Relaxed structures from a DFT study of the asymmetric 51.7° grain boundary (6 -8 5)/(2 0 -1) (Σ25) in fluorite NiSi2

They can include metastable forms and reference structures, such as a clean host or a free molecule. Learned potentials proposed many of the starting structures, and made any amorphous part.

A form of the boundary (127 Ni and 254 Si atoms), relaxed in r2SCAN:
381
Lattice="10.0765 0 0.0066 1.4395 16.094 0.0102 2.6114 5.889 31.2082" pbc="T T T"
Si 2.192 3.412 0.117
Ni 9.337 6.83 0.215
Si 2.89 11.451 0.158
Si 5.752 2.179 0.291
Si 6.463 10.249 0.367
Ni 2.912 5.605 0.527
Si 9.37 0.962 0.592
Si 10.066 9.014 0.56
Ni 6.485 4.354 0.697
Ni 10.073 3.168 0.911
Si 3.615 7.801 0.884
Si 4.336 15.825 0.894
Si 7.182 6.553 1.059
Si 7.908 14.625 1.08
Ni 3.633 1.924 1.212
Si 0.718 5.351 1.279
Ni 7.203 0.722 1.384
Si 1.43 13.367 1.373
Si 4.35 4.113 1.596
Si 5.044 12.2 1.582
Ni 2.148 15.548 1.697
Si 7.913 2.9 1.799
Si 8.614 10.943 1.779
Si 1.439 1.658 1.961
Ni 5.805 14.38 2.032
Si 2.171 9.718 2.065
Ni 9.304 13.127 2.184
Si 5.084 0.476 2.34
Si 5.742 8.539 2.283
Ni 2.903 11.884 2.44
Si 9.333 7.277 2.496
Si 10.044 15.312 2.51
Ni 6.469 10.733 2.634
Si 2.91 6.064 2.812
Ni 10.069 9.449 2.822
Si 3.622 14.08 2.787
Si 6.478 4.835 2.98
Si 10.055 3.608 3.211
Ni 3.608 8.277 3.195
Si 10.783 11.637 3.19
Si 7.196 12.887 3.19
Ni 7.154 7.036 3.313
Si 3.639 2.38 3.494
Ni 10.787 5.798 3.54
Si 4.372 10.459 3.594
Si 7.217 1.177 3.691
Si 7.896 9.231 3.676
Ni 4.369 4.564 3.91
Si 1.419 7.985 3.952
Si 2.152 16 3.966
Ni 7.894 3.376 4.099
Ni 1.428 2.091 4.192
Si 5.023 6.776 4.273
Si 5.857 14.823 4.343
Si 8.616 5.566 4.38
Si 9.307 13.564 4.532
Ni 5.136 0.958 4.646
Si 2.152 4.287 4.576
Si 2.946 12.352 4.712
Ni 10.038 15.761 4.768
Si 6.496 11.198 4.989
Ni 3.665 14.534 5.049
Si 9.347 1.837 5.07
Si 5.783 3.156 5.114
Si 10.041 9.945 5.106
Si 4.35 16.759 5.296
Ni 10.822 12.088 5.399
Si 3.624 8.731 5.516
Si 7.116 7.532 5.585
Ni 7.237 13.336 5.621
Si 10.753 6.273 5.837
Si 11.522 14.28 5.775
Si 7.935 15.536 5.847
Ni 7.897 9.703 5.88
Ni 4.418 10.95 5.91
Ni 1.379 8.433 6.206
Si 4.331 5.043 6.251
Si 2.204 10.574 6.43
Si 1.37 2.615 6.458
Si 7.792 3.884 6.486
Ni 4.99 7.241 6.547
Si 5.043 13.189 6.469
Ni 8.583 6.06 6.579
Ni 2.127 4.743 6.744
Si 8.758 11.707 6.763
Si 9.246 8.271 6.928
Si 5.112 1.496 6.977
Si 5.889 9.411 7.008
Si 9.981 16.263 7.127
Ni 9.286 2.357 7.233
Si 3.544 15.145 7.278
Si 2.747 6.903 7.361
Ni 4.299 17.318 7.442
Si 10.044 4.49 7.589
Si 11.172 12.486 7.614
Ni 5.736 3.677 7.742
Si 6.422 5.881 7.673
Si 7.072 13.831 7.961
Ni 11.456 14.734 7.952
Ni 7.887 16.038 8.133
Si 3.406 3.493 8.215
Si 4.26 11.66 8.227
Si 2.077 16.995 8.247
Si 7.375 2.081 8.568
Si 10.713 9.098 8.6
Ni 2.248 10.713 8.623
Si 8.152 7.108 8.698
Ni 4.757 13.965 8.805
Si 5.694 16.038 8.807
Ni 5.928 8.002 8.959
Ni 1.71 4.962 9.141
Ni 9.98 11.29 9.078
Si 6.003 10.289 9.434
Si 7.879 11.849 9.431
Si 3.723 8.683 9.599
Si 10.349 13.587 9.641
Si 1.764 7.15 9.652
Si 4.387 17.813 9.683
Si 9.591 5.413 9.75
Si 2.582 14.997 9.822
Si 5.387 4.368 9.936
Ni 8.151 14.085 10.101
Ni 9.659 7.7 10.325
Ni 3.904 10.858 10.378
Ni 2.339 17.301 10.427
Si 8.094 16.382 10.518
Si 5.249 6.72 10.745
Si 11.689 11.506 10.739
Si 10.222 18.074 10.667
Si 11.043 3.501 10.816
Si 3.146 5.093 10.835
Si 7.383 8.349 10.777
Si 9.479 9.955 10.819
Si 3.888 13.092 10.825
Si 5.978 14.6 10.797
Ni 5.933 16.951 11.264
Ni 7.328 10.557 11.448
Ni 8.912 4.158 11.491
Ni 3.124 7.338 11.519
Ni 11.771 13.72 11.505
Si 4.561 3.105 11.882
Si 6.759 4.752 11.928
Si 7.422 12.812 11.908
Si 9.55 14.423 11.906
Si 8.896 6.378 12.066
Si 11.051 7.962 12.086
Si 3.126 9.579 12.073
Si 5.253 11.203 12.106
Si 11.684 15.986 12.069
Si 3.814 17.627 12.117
Ni 9.499 16.653 12.507
Ni 6.714 7.012 12.596
Ni 11.009 10.216 12.599
Ni 2.448 3.795 12.663
Ni 5.277 13.472 12.681
Si 8.135 2.797 13.134
Si 5.246 15.735 13.145
Si 7.372 17.3 13.073
Si 10.342 4.42 13.22
Si 6.664 9.25 13.209
Si 8.84 10.851 13.172
Si 11.023 12.442 13.212
Si 2.409 6.026 13.265
Si 4.577 7.662 13.261
Si 3.119 14.08 13.251
Ni 8.849 13.113 13.726
Ni 5.98 3.45 13.754
Ni 10.324 6.669 13.864
Ni 4.539 9.899 13.914
Ni 3.081 16.323 13.868
Si 8.821 15.375 14.321
Si 10.966 16.961 14.343
Si 3.866 4.103 14.438
Si 6.018 5.686 14.401
Si 8.151 7.282 14.423
Si 10.304 8.923 14.399
Si 2.371 10.534 14.4
Si 4.557 12.157 14.434
Si 6.723 13.77 14.418
Si 3.122 18.586 14.426
Ni 9.582 3.093 14.976
Ni 8.136 9.545 14.977
Ni 2.397 12.765 15.023
Ni 6.692 16.046 14.972
Ni 3.884 6.35 15.066
Si 8.141 11.811 15.54
Si 10.298 13.418 15.527
Si 7.424 3.725 15.595
Si 9.598 5.34 15.597
Si 1.709 6.99 15.606
Si 12.439 15.011 15.597
Si 4.55 16.661 15.606
Si 6.723 18.276 15.608
Si 3.85 8.583 15.676
Si 6.007 10.19 15.663
Ni 10.263 15.651 16.137
Ni 7.456 5.955 16.231
Ni 11.751 9.236 16.18
Ni 6.012 12.456 16.226
Ni 4.566 18.908 16.227
Si 11.026 3.415 16.777
Si 7.424 8.23 16.785
Si 9.59 9.844 16.77
Si 11.777 11.467 16.803
Si 3.844 13.078 16.804
Si 5.997 14.719 16.78
Si 8.13 16.315 16.802
Si 10.282 17.898 16.766
Si 3.182 5.04 16.86
Si 5.327 6.626 16.882
Ni 11.067 5.678 17.335
Ni 9.609 12.101 17.289
Ni 3.824 15.332 17.339
Ni 8.168 18.551 17.449
Ni 5.299 8.888 17.477
Si 9.571 14.339 17.943
Si 11.739 15.975 17.938
Si 11.028 7.921 17.953
Si 3.124 9.559 17.991
Si 5.308 11.149 18.031
Si 7.484 12.751 17.994
Si 3.806 17.581 17.983
Si 6.775 4.701 18.13
Si 8.901 6.266 18.058
Si 6.013 19.204 18.069
Ni 8.871 8.529 18.522
Ni 11.7 18.206 18.54
Ni 3.139 11.785 18.605
Ni 7.434 14.989 18.608
Ni 4.649 5.348 18.696
Si 10.334 4.374 19.086
Si 2.463 6.015 19.135
Si 8.895 10.798 19.097
Si 11.022 12.422 19.13
Si 3.097 14.039 19.118
Si 5.252 15.623 19.137
Si 4.598 7.577 19.297
Si 6.726 9.189 19.295
Si 7.389 17.249 19.275
Si 9.586 18.896 19.321
Ni 2.376 8.281 19.698
Ni 11.024 14.662 19.684
Ni 5.236 17.843 19.712
Ni 6.82 11.443 19.755
Ni 8.215 5.05 19.939
Si 8.17 7.401 20.406
Si 10.26 8.908 20.378
Si 4.668 12.046 20.384
Si 6.765 13.652 20.426
Si 11.002 16.908 20.368
Si 3.105 18.5 20.388
Si 3.926 3.927 20.536
Si 2.459 10.495 20.464
Si 8.898 15.281 20.458
Si 6.054 5.619 20.685
Ni 11.808 4.7 20.776
Ni 10.243 11.143 20.826
Ni 4.488 14.301 20.878
Ni 5.997 7.915 21.102
Si 8.761 17.633 21.267
Si 11.566 7.004 21.381
Si 9.76 4.188 21.52
Si 4.556 16.588 21.453
Si 3.798 8.414 21.562
Si 10.425 13.318 21.604
Si 12.384 14.851 21.551
Si 6.269 10.152 21.773
Si 8.144 11.712 21.769
Ni 4.168 10.711 22.125
Ni 12.438 17.039 22.062
Ni 8.22 13.999 22.244
Si 8.453 5.963 22.396
Ni 9.39 8.036 22.398
Si 5.996 14.893 22.505
Ni 11.9 11.288 22.58
Si 3.435 12.903 22.603
Si 6.772 19.92 22.635
Si 1.994 5.006 22.949
Si 9.887 10.341 22.977
Si 10.742 18.508 22.988
Ni 6.261 5.963 23.07
Si 7.076 8.17 23.242
Ni 2.691 7.267 23.251
Si 7.726 16.12 23.531
Ni 8.412 18.323 23.461
Si 2.976 9.515 23.589
Si 4.103 17.511 23.614
Ni 9.849 4.683 23.761
Si 11.4 15.097 23.842
Si 10.603 6.856 23.925
Ni 4.861 19.644 23.97
Si 4.166 5.738 24.076
Si 8.259 12.59 24.195
Si 9.036 20.505 24.226
Si 4.902 13.73 24.275
Si 5.39 10.294 24.44
Ni 12.021 17.258 24.459
Ni 5.565 15.941 24.624
Si 9.104 8.812 24.735
Ni 9.158 14.759 24.656
Si 6.356 18.117 24.717
Si 12.778 19.386 24.746
Si 11.944 11.427 24.774
Ni 12.768 13.568 24.998
Si 9.817 16.958 24.952
Ni 9.73 11.05 25.293
Ni 6.25 12.298 25.323
Si 6.213 6.465 25.356
Si 2.626 7.721 25.428
Si 3.394 15.728 25.366
Ni 6.911 8.665 25.582
Si 7.032 14.469 25.618
Si 10.524 13.27 25.687
Ni 3.325 9.913 25.804
Si 9.798 5.242 25.907
Si 4.107 12.056 26.098
Si 8.365 18.845 26.089
Si 4.801 20.164 26.133
Ni 10.483 7.467 26.154
Si 7.652 10.803 26.214
Ni 4.11 6.24 26.436
Si 11.201 9.649 26.491
Si 11.996 17.714 26.627
Ni 9.012 21.043 26.557
Si 4.84 8.437 26.671
Si 5.532 16.435 26.823
Si 8.29 7.177 26.86
Si 9.124 15.225 26.93
Ni 12.72 19.909 27.011
Ni 6.254 18.625 27.104
Si 11.996 6.001 27.237
Si 12.728 14.016 27.252
Ni 9.779 17.437 27.293
Si 6.252 12.77 27.527
Si 6.93 20.824 27.512
Si 9.776 11.541 27.609
Ni 3.361 16.203 27.663
Si 10.509 19.621 27.709
Ni 6.994 14.965 27.89
Si 6.952 9.114 28.013
Si 3.365 10.364 28.013
Ni 10.539 13.724 28.008
Si 4.093 18.393 27.992
Si 7.67 17.165 28.223
Si 10.525 7.921 28.417
Ni 4.079 12.552 28.381
Si 11.238 15.937 28.391
Ni 7.679 11.268 28.569
Si 4.103 6.689 28.693
Si 4.815 14.724 28.707
Ni 11.245 10.117 28.763
Si 8.406 13.462 28.92
Si 9.064 21.525 28.863
Ni 4.844 8.874 29.019
Si 11.977 12.283 29.138
Ni 8.343 7.621 29.171
Si 12.709 20.343 29.242
Si 5.534 11.058 29.424
Si 6.235 19.1 29.404
Ni 11.999 6.453 29.506
Si 9.103 9.801 29.621
Si 9.797 17.888 29.607
Si 12.718 8.634 29.831
Ni 6.944 21.279 29.82
Si 13.43 16.65 29.924
Ni 10.515 20.077 29.991
Si 6.239 7.376 30.123
Si 6.965 15.447 30.144
Si 9.812 6.175 30.309
Si 10.533 14.199 30.319
Ni 4.075 18.833 30.292
Ni 7.663 17.647 30.506
Si 4.081 12.987 30.643
Si 4.778 21.039 30.611
Ni 11.236 16.396 30.676
Si 7.685 11.752 30.836
Si 8.395 19.822 30.912
Si 11.258 10.55 31.045
Ni 4.811 15.171 30.988
Si 11.956 18.589 31.086
Ni 8.369 13.936 31.208

A form of the boundary (136 Ni and 272 Si atoms), relaxed in r2SCAN:
408
Lattice="10.0765 0 0.0037 1.4395 16.094 -0.0036 -1.2332 3.9505 33.4362" pbc="T T T"
Si 6.113 12.071 0.005
Si 8.99 2.801 0.242
Ni 2.532 7.413 0.152
Si 9.711 10.861 0.203
Ni 6.124 6.215 0.351
Si 2.523 1.573 0.504
Si 3.235 9.614 0.465
Ni 9.704 4.986 0.632
Si 6.107 0.351 0.693
Si 6.838 8.404 0.714
Ni 3.262 3.751 0.869
Si 10.423 7.184 0.938
Si 11.157 15.223 0.961
Ni 6.828 2.534 1.066
Si 3.985 5.937 1.23
Si 4.683 14.025 1.218
Ni 0.342 1.316 1.313
Si 8.263 12.789 1.422
Si 7.535 4.726 1.459
Ni 5.418 16.216 1.616
Si 1.086 3.493 1.675
Si 1.805 11.547 1.671
Ni 8.992 14.975 1.77
Si 5.395 10.345 1.923
Si 4.701 2.306 2.005
Ni 2.513 13.739 2.049
Si 8.989 9.117 2.144
Si 8.262 1.069 2.167
Ni 6.111 12.539 2.292
Si 2.532 7.857 2.434
Si 3.234 15.937 2.381
Ni 9.712 11.304 2.488
Si 6.134 6.679 2.639
Ni 3.238 10.045 2.739
Si 6.856 14.723 2.676
Si 9.696 5.432 2.918
Si 10.415 13.494 2.871
Ni 6.841 8.88 2.987
Si 3.949 12.24 3.106
Si 3.277 4.203 3.167
Ni 10.411 7.625 3.207
Si 6.823 3.005 3.377
Si 7.558 11.064 3.371
Ni 4.016 6.377 3.514
Si 0.341 1.783 3.594
Si 1.07 9.804 3.564
Ni 7.513 5.189 3.74
Si 4.692 8.576 3.849
Si 3.985 0.588 3.906
Ni 1.098 3.937 3.937
Si 8.255 7.375 4.093
Si 8.989 15.442 4.069
Si 1.81 6.132 4.245
Si 2.495 14.201 4.327
Ni 8.26 1.54 4.436
Ni 4.714 2.775 4.353
Si 6.119 13.006 4.583
Ni 3.223 16.401 4.633
Si 9.006 3.742 4.799
Si 5.414 4.953 4.796
Si 9.703 11.773 4.784
Si 3.246 10.506 5.02
Ni 6.882 15.192 4.974
Si 2.527 2.5 5.093
Ni 10.398 13.952 5.143
Si 6.839 9.345 5.289
Si 6.143 1.287 5.441
Ni 3.928 12.682 5.37
Si 10.406 8.047 5.53
Si 11.131 16.127 5.492
Ni 7.556 11.558 5.644
Si 4.672 14.878 5.639
Ni 1.089 10.279 5.805
Si 4.086 6.835 5.858
Si 7.524 5.681 6.082
Ni 4.709 9.055 6.101
Si 1.131 4.474 6.235
Si 1.753 12.483 6.23
Si 8.273 13.709 6.151
Ni 8.229 7.856 6.315
Ni 1.909 6.605 6.409
Si 5.4 11.243 6.503
Si 9.001 10.004 6.623
Si 8.263 2.037 6.718
Si 4.755 3.226 6.741
Si 2.539 8.767 6.875
Si 3.215 16.879 6.916
Ni 9.042 4.274 7
Ni 5.423 5.429 7.245
Si 6.889 15.628 7.317
Ni 2.536 2.92 7.373
Si 6.19 7.707 7.461
Si 10.316 14.423 7.491
Si 9.54 6.489 7.714
Si 3.893 13.171 7.662
Ni 11.138 16.584 7.708
Ni 6.21 1.703 7.76
Ni 4.65 15.349 7.772
Si 0.295 2.764 8.007
Si 3.113 5.167 7.968
Si 1.121 10.717 8.059
Si 7.472 11.947 8.051
Si 7.102 3.899 8.192
Si 3.953 1.338 8.404
Si 4.695 9.506 8.379
Ni 1.723 12.986 8.459
Ni 8.175 14.104 8.475
Si 1.609 7.066 8.585
Ni 5.295 11.719 8.746
Si 2.553 15.081 8.683
Si 8.998 10.314 8.988
Si 5.952 13.925 9.045
Si 9 16.265 9.024
Ni 2.496 9.159 9.1
Si 5.898 6.039 9.439
Si 8.428 8.022 9.503
Si 3.048 11.403 9.496
Si 2.007 3.289 9.645
Si 9.602 1.451 9.786
Ni 6.11 8.348 9.915
Ni 7.435 2.357 10.087
Ni 1.852 5.463 10.2
Ni 0.576 11.531 10.155
Ni 4.699 15.346 10.266
Si 8.552 12.515 10.485
Si 10.78 13.861 10.544
Si 7.619 4.612 10.632
Si 6.218 10.71 10.575
Si 3.343 1.492 10.739
Si 9.694 5.996 10.674
Si 5.351 2.896 10.804
Si 4.013 9.186 10.839
Si 1.832 7.733 10.87
Si 2.579 15.739 10.918
Ni 8.63 14.803 11.027
Ni 1.101 1.893 11.411
Ni 5.437 5.087 11.441
Ni 4.154 11.468 11.433
Ni 9.723 8.172 11.498
Si 7.565 8.89 11.791
Si 6.324 15.367 11.807
Si 8.32 17.012 11.789
Si 8.947 2.577 11.887
Si 1.097 4.174 11.936
Si 3.29 5.724 11.925
Si 5.419 7.305 11.891
Si 9.866 10.429 11.944
Si 1.961 12.047 11.935
Si 4.133 13.786 11.865
Ni 7.687 11.223 12.348
Ni 4.745 1.51 12.607
Ni 9.025 4.727 12.644
Ni 1.902 14.309 12.559
Ni 3.297 7.974 12.662
Si 7.726 13.493 12.868
Si 9.823 15.032 12.979
Si 6.889 5.409 13.149
Si 5.592 11.857 13.103
Si 2.578 2.162 13.169
Si 4.745 3.776 13.157
Si 9.04 6.938 13.22
Si 1.119 8.572 13.209
Si 3.347 10.222 13.182
Si 1.868 16.618 13.167
Ni 6.879 7.696 13.703
Ni 5.594 14.098 13.697
Ni 9.785 17.285 13.662
Ni 2.577 4.4 13.756
Ni 1.189 10.819 13.813
Si 6.954 9.943 14.221
Si 9.088 11.489 14.216
Si 6.215 1.845 14.317
Si 1.187 13.069 14.325
Si 3.4 14.665 14.277
Si 5.497 16.307 14.325
Si 8.342 3.422 14.371
Si 0.431 5.038 14.37
Si 2.587 6.631 14.359
Si 4.761 8.286 14.378
Ni 9.081 13.745 14.802
Ni 4.817 10.549 14.935
Ni 3.319 16.916 14.932
Ni 6.193 4.099 14.956
Ni 0.435 7.265 15.033
Si 1.882 3.088 15.534
Si 4.032 4.711 15.541
Si 6.194 6.355 15.507
Si 8.338 7.946 15.515
Si 4.836 12.797 15.472
Si 6.971 14.394 15.496
Si 9.098 15.982 15.454
Si 1.162 17.597 15.489
Si 0.464 9.53 15.578
Si 2.649 11.14 15.561
Ni 4.041 6.947 16.147
Ni 8.363 10.208 16.062
Ni 2.674 13.396 16.119
Ni 6.966 16.648 16.123
Ni -0.251 3.737 16.173
Si 8.394 12.462 16.632
Si 0.481 14.058 16.616
Si 5.506 2.793 16.74
Si 7.66 4.401 16.724
Si 4.066 9.21 16.711
Si 6.229 10.826 16.727
Si 2.635 15.635 16.714
Si 4.789 17.243 16.697
Si -0.263 5.978 16.818
Si 1.901 7.575 16.806
Ni 3.329 3.388 17.315
Ni 7.621 6.64 17.318
Ni 6.254 13.089 17.29
Ni 10.546 16.3 17.264
Ni 1.932 9.828 17.375
Si 9.133 2.439 17.949
Si 3.324 5.642 17.941
Si 7.646 8.896 17.877
Si 9.831 10.506 17.86
Si 1.957 12.09 17.923
Si 4.101 13.681 17.93
Si 6.263 15.325 17.896
Si 8.412 16.948 17.903
Si 1.197 4.055 17.983
Si 5.459 7.239 17.965
Ni 9.86 12.771 18.405
Ni 6.976 3.12 18.505
Ni 5.477 9.487 18.503
Ni 4.102 15.937 18.482
Ni 1.214 6.291 18.636
Si 4.798 3.73 19.113
Si 9.108 6.967 19.112
Si 5.534 11.75 19.059
Si 7.708 13.405 19.079
Si 9.864 14.998 19.068
Si 1.953 16.614 19.067
Si 4.08 18.191 19.121
Si 6.895 5.371 19.161
Si 1.207 8.547 19.222
Si 3.341 10.093 19.216
Ni 9.106 9.217 19.624
Ni 4.701 5.938 19.741
Ni 3.416 12.34 19.735
Ni 7.718 15.636 19.681
Ni 0.51 2.751 19.776
Si 9.176 11.464 20.228
Si 1.255 13.098 20.218
Si 8.427 3.418 20.271
Si 4.703 8.179 20.334
Si 6.948 9.814 20.256
Si 3.406 14.627 20.289
Si 5.55 16.261 20.28
Si 7.717 17.874 20.269
Si 0.472 5.004 20.459
Si 2.569 6.543 20.569
Ni 6.998 12.062 20.775
Ni 1.27 15.309 20.794
Ni 5.55 18.526 20.83
Ni 8.392 5.727 20.879
Ni 2.608 8.813 21.09
Si 8.333 7.989 21.503
Si 0.429 9.607 21.494
Si 4.876 12.731 21.546
Si 7.004 14.312 21.513
Si 9.198 15.862 21.502
Si 1.974 3.024 21.648
Si 3.971 4.669 21.63
Si 6.162 6.25 21.573
Si 2.73 11.146 21.647
Si 1.348 17.459 21.55
Ni 0.572 11.864 21.94
Ni 6.141 8.568 22.005
Ni 4.858 14.949 21.997
Ni 9.194 18.143 22.027
Ni 1.665 5.233 22.411
Si 7.716 4.297 22.519
Si 6.282 10.85 22.598
Si 8.463 12.303 22.567
Si 4.944 17.14 22.634
Si 6.952 18.544 22.699
Si 0.601 14.04 22.764
Si 2.676 15.424 22.806
Si -0.486 6.175 22.894
Si 4.077 9.326 22.863
Si 1.743 7.521 22.952
Ni 5.596 4.69 23.171
Ni 8.443 14.573 23.238
Ni 9.719 8.505 23.283
Ni 2.86 17.679 23.351
Ni 4.185 11.688 23.523
Si 0.693 18.585 23.652
Si 8.288 16.747 23.792
Si 7.247 8.633 23.942
Si 1.867 12.014 23.934
Si 4.397 13.997 23.999
Ni 7.799 10.877 24.338
Si 1.295 3.771 24.413
Si 4.343 6.111 24.393
Si 1.297 9.722 24.45
Ni 4.999 8.317 24.692
Si 7.742 4.955 24.754
Si 8.686 12.97 24.853
Ni 2.12 5.932 24.963
Ni 8.571 7.05 24.978
Si 6.342 18.698 25.034
Si 5.6 10.53 25.059
Si 3.193 16.137 25.246
Si 2.823 8.09 25.387
Si 9.174 9.319 25.378
Si 9.999 17.272 25.43
Si 7.182 14.869 25.469
Ni -0.843 3.452 25.73
Ni 5.645 4.687 25.665
Si 0.755 13.547 25.724
Ni 4.085 18.334 25.678
Si 6.402 6.865 25.776
Si -0.021 5.613 25.947
Si 4.105 12.329 25.977
Si 3.406 4.408 26.121
Ni 7.759 17.116 26.064
Ni 4.872 14.607 26.193
Ni 1.253 15.762 26.438
Si 7.08 3.157 26.522
Si 7.756 11.269 26.562
Si 5.539 16.81 26.697
Si 2.032 17.999 26.719
Si 1.294 10.032 26.814
Si 4.894 8.793 26.935
Ni 8.386 13.431 27.029
Ni 2.066 12.18 27.123
Si 8.542 7.553 27.208
Si 9.164 15.562 27.203
Si 2.021 6.327 27.287
Ni 5.586 10.981 27.337
Si 2.771 14.356 27.355
Ni 9.206 9.757 27.633
Si 6.209 13.201 27.579
Si 5.622 5.158 27.799
Ni 2.739 8.479 27.794
Si -0.836 3.909 27.946
Si -0.111 11.989 27.908
Si 4.152 18.749 27.997
Ni 6.367 7.354 28.067
Si 3.456 10.691 28.149
Ni -0.103 6.084 28.295
Si 7.768 17.536 28.344
Si 7.049 9.53 28.418
Ni 3.413 4.844 28.463
Si 4.88 15.083 28.642
Si 1.288 16.294 28.639
Si 0.592 8.263 28.653
Ni 7.072 3.635 28.805
Si 4.176 7.03 28.855
Ni 2.034 18.496 29.001
Si 7.8 5.835 29.11
Ni 5.581 17.261 29.085
Si 8.485 13.904 29.193
Si 2.04 12.661 29.345
Si 1.305 4.594 29.369
Ni 9.197 16.099 29.501
Si 6.31 19.448 29.532
Si 5.603 11.46 29.589
Ni 2.782 14.847 29.698
Si 9.954 18.253 29.844
Si 9.224 10.232 29.873
Ni 6.279 13.659 29.924
Si 2.737 8.972 30.066
Si 3.472 17.031 30.061
Ni -0.116 12.411 30.23
Si 6.346 7.796 30.331
Si 7.018 15.833 30.271
Ni 3.454 11.156 30.451
Si 0.599 14.605 30.52
Si -0.12 6.542 30.567
Ni 7.057 9.991 30.699
Si 3.438 5.313 30.762
Si 4.161 13.357 30.798
Ni 0.583 8.732 30.95
Si 7.763 12.179 31.004
Si 7.061 4.099 31.057
Ni 4.184 7.497 31.145
Si 1.306 10.919 31.294
Si 2.033 18.967 31.271
Ni 7.782 6.297 31.388
Si 5.594 17.73 31.433
Si 4.9 9.692 31.515
Ni 1.303 5.061 31.668
Ni 4.877 3.82 31.822
Si 8.49 8.489 31.767
Si 9.209 16.543 31.763
Si 2.032 7.247 32.015
Si 2.76 15.31 31.979
Ni 9.952 18.72 32.125
Si 5.612 6.012 32.219
Si 6.31 14.099 32.208
Ni 3.467 17.503 32.371
Si -0.862 4.813 32.477
Si -0.128 12.852 32.5
Ni 7.033 16.285 32.568
Si 3.457 11.632 32.723
Si 4.188 19.686 32.745
Ni 0.591 15.05 32.806
Si 7.772 18.463 32.933
Si 7.06 10.422 32.973
Ni 4.17 13.821 33.087
Si 0.584 9.175 33.235
Si 1.305 17.235 33.196
Ni 7.763 12.623 33.285
Si 4.182 7.965 33.433
